Relaxed surfaces of Ti4N4O (I4/m)

Miller indices refer to the conventional cell with roughly a = 6.6 Å, c = 4.2 Å. A slab's termination, or an adsorbate's site, needn't be the most stable one. Unless it was free, the lattice is the bulk crystal's, which may come from another functional.

A (130) slab (20 N, 5 O and 20 Ti atoms), relaxed in r2SCAN:
45
Lattice="4.1407 0 0 2.0703 10.4465 0 0 0 23.1972" pbc="T T F"
N 4.141 6.228 7.244
Ti 4.141 0.145 7.446
N 2.07 4.305 7.441
N 2.07 8.342 7.39
O 4.141 2.049 7.499
Ti 4.141 4.194 7.531
N 4.141 10.317 7.463
Ti 2.07 6.258 7.582
Ti 4.141 8.31 7.55
N 2.07 10.442 9.369
Ti 2.07 0.083 9.516
Ti 2.07 4.086 9.464
N 4.141 4.125 9.473
O 2.07 6.272 9.467
N 4.141 8.405 9.482
Ti 4.141 2.047 9.571
N 2.07 2.093 9.61
Ti 2.07 8.374 9.557
Ti 4.141 8.321 11.507
O 2.07 0 11.599
N 4.141 2.141 11.612
N 2.07 4.17 11.556
Ti 4.141 4.247 11.567
Ti 2.07 6.2 11.631
N 4.141 6.277 11.642
N 2.07 8.305 11.586
Ti 2.07 2.125 11.69
Ti 4.141 2.073 13.64
Ti 2.07 8.399 13.626
N 4.141 8.353 13.587
N 2.07 2.042 13.715
O 4.141 4.175 13.73
N 2.07 6.321 13.724
Ti 4.141 6.36 13.733
Ti 4.141 10.364 13.681
N 4.141 0.004 13.828
Ti 2.07 2.137 15.647
Ti 4.141 4.189 15.615
N 2.07 0.129 15.734
Ti 2.07 6.253 15.666
O 2.07 8.397 15.698
N 4.141 2.105 15.807
N 4.141 6.141 15.756
Ti 2.07 10.301 15.751
N 2.07 4.219 15.953

A (001) slab (20 N, 5 O and 20 Ti atoms), relaxed in r2SCAN:
45
Lattice="6.6069 0 0 0 6.6069 0 0 0 22.9813" pbc="T T F"
O 3.303 3.303 7.103
N 2.123 0.684 7.356
N 5.923 2.123 7.356
N 0.684 4.484 7.356
N 4.484 5.923 7.356
Ti 4.052 1.265 7.465
Ti 1.265 2.555 7.465
Ti 5.342 4.052 7.465
Ti 2.555 5.342 7.465
N 3.991 1.271 9.382
N 1.271 2.616 9.382
N 5.336 3.991 9.382
N 2.616 5.336 9.382
O 0 0 9.452
Ti 1.954 0.701 9.479
Ti 5.906 1.954 9.479
Ti 0.701 4.653 9.479
Ti 4.653 5.906 9.479
N 2.049 0.666 11.491
Ti 4.046 1.334 11.491
N 5.941 2.049 11.491
Ti 1.334 2.561 11.491
O 3.303 3.303 11.491
Ti 5.273 4.046 11.491
N 0.666 4.557 11.491
Ti 2.561 5.273 11.491
N 4.557 5.941 11.491
O 0 0 13.529
Ti 1.954 0.701 13.502
Ti 5.906 1.954 13.502
Ti 0.701 4.653 13.502
Ti 4.653 5.906 13.502
N 3.991 1.271 13.599
N 1.271 2.616 13.599
N 5.336 3.991 13.599
N 2.616 5.336 13.599
Ti 4.052 1.265 15.517
Ti 1.265 2.555 15.517
Ti 5.342 4.052 15.517
Ti 2.555 5.342 15.517
N 2.123 0.684 15.626
N 5.923 2.123 15.626
N 0.684 4.484 15.626
N 4.484 5.923 15.626
O 3.303 3.303 15.879

A (100) slab (32 N, 8 O and 32 Ti atoms), relaxed in r2SCAN:
72
Lattice="6.6069 0 0 0 8.2813 0 0 0 27.9138" pbc="T T F"
O 0.214 2.07 7.424
N 2.139 4.192 8.021
N 2.139 8.23 8.021
Ti 2.006 2.07 8.069
Ti 2.257 6.211 8.166
N 3.981 2.07 8.504
N 4.044 6.211 8.566
Ti 3.931 0.093 8.888
Ti 3.931 4.048 8.888
Ti 5.94 2.07 8.981
N 5.893 4.148 9.343
N 5.893 8.274 9.343
Ti 5.765 6.211 9.506
Ti 1.221 4.16 9.837
Ti 1.221 8.262 9.837
N 1.259 2.07 9.882
N 1.231 6.211 9.855
O 3.317 0.042 10.639
O 3.317 4.098 10.639
N 5.342 6.211 11.336
Ti 5.335 0.07 11.439
N 5.389 2.07 11.369
Ti 5.335 4.07 11.439
N 0.696 0 11.866
Ti 0.764 2.07 11.866
N 0.696 4.14 11.866
Ti 0.739 6.211 12.012
Ti 2.572 0.011 12.647
Ti 2.572 4.13 12.647
N 2.635 2.07 12.697
N 2.647 6.211 12.669
Ti 4.645 6.211 13.244
N 4.575 0.001 13.298
Ti 4.635 2.07 13.269
N 4.575 4.14 13.298
O 0.012 6.211 13.91
O 6.595 2.07 14.003
N 2.032 4.142 14.616
Ti 1.972 6.211 14.645
N 2.032 8.28 14.616
Ti 1.962 2.07 14.67
N 3.96 2.07 15.245
N 3.972 6.211 15.216
Ti 4.035 4.151 15.267
Ti 4.035 8.271 15.267
Ti 5.868 2.07 15.902
N 5.911 0 16.047
N 5.911 4.141 16.047
Ti 5.843 6.211 16.048
Ti 1.272 4.211 16.475
N 1.218 6.211 16.545
Ti 1.272 8.211 16.475
N 1.265 2.07 16.578
O 3.29 4.183 17.275
O 3.29 8.239 17.275
N 5.348 6.211 18.032
Ti 5.386 0.019 18.077
N 5.376 2.07 18.059
Ti 5.386 4.121 18.077
Ti 0.842 2.07 18.408
N 0.714 0.007 18.571
N 0.714 4.134 18.571
Ti 0.667 6.211 18.933
Ti 2.676 4.234 19.026
Ti 2.676 8.188 19.026
N 2.563 2.07 19.348
N 2.626 6.211 19.41
Ti 4.35 2.07 19.748
Ti 4.601 6.211 19.845
N 4.468 0.051 19.893
N 4.468 4.09 19.893
O 6.393 6.211 20.49

A (110) slab (24 N, 6 O and 24 Ti atoms), relaxed in r2SCAN:
54
Lattice="4.1407 0 0 0 9.3436 0 0 0 28.7154" pbc="T T F"
O 2.07 8.948 7.433
N 2.07 2.543 8.05
Ti 0 2.415 8.191
Ti 2.07 7.301 8.309
N 0 7.15 8.372
Ti 2.07 0.652 8.897
N 0 0.813 9.17
N 2.07 5.497 9.312
Ti 0 5.567 9.468
N 0 3.538 9.745
Ti 2.07 3.534 9.746
N 2.07 8.217 9.994
Ti 0 8.405 10.151
N 2.07 1.967 10.978
Ti 0 1.794 11.139
N 0 6.517 11.116
Ti 2.07 6.376 11.243
O 0 9.316 11.943
O 2.07 4.674 12.099
N 0 2.747 12.938
Ti 2.07 2.755 12.872
Ti 0 7.396 12.929
N 2.07 7.398 12.99
N 2.07 0.989 13.934
Ti 0 0.914 13.964
Ti 2.07 5.545 14.01
N 0 5.633 13.97
N 0 8.383 14.745
Ti 2.07 8.47 14.706
N 2.07 3.683 14.782
Ti 0 3.758 14.751
N 2.07 6.617 15.725
N 0 1.925 15.777
Ti 2.07 1.917 15.844
Ti 0 6.619 15.786
O 2.07 9.342 16.617
O 0 4.7 16.773
Ti 2.07 7.639 17.472
Ti 0 2.878 17.576
N 0 7.499 17.6
N 2.07 2.705 17.738
Ti 0 5.61 18.564
N 2.07 5.798 18.722
N 0 1.134 18.97
Ti 2.07 1.138 18.969
Ti 0 8.449 19.247
N 2.07 8.519 19.404
N 0 3.859 19.545
Ti 2.07 4.02 19.818
N 0 6.866 20.344
Ti 2.07 6.715 20.407
Ti 0 2.257 20.525
N 2.07 2.129 20.665
O 2.07 5.067 21.283
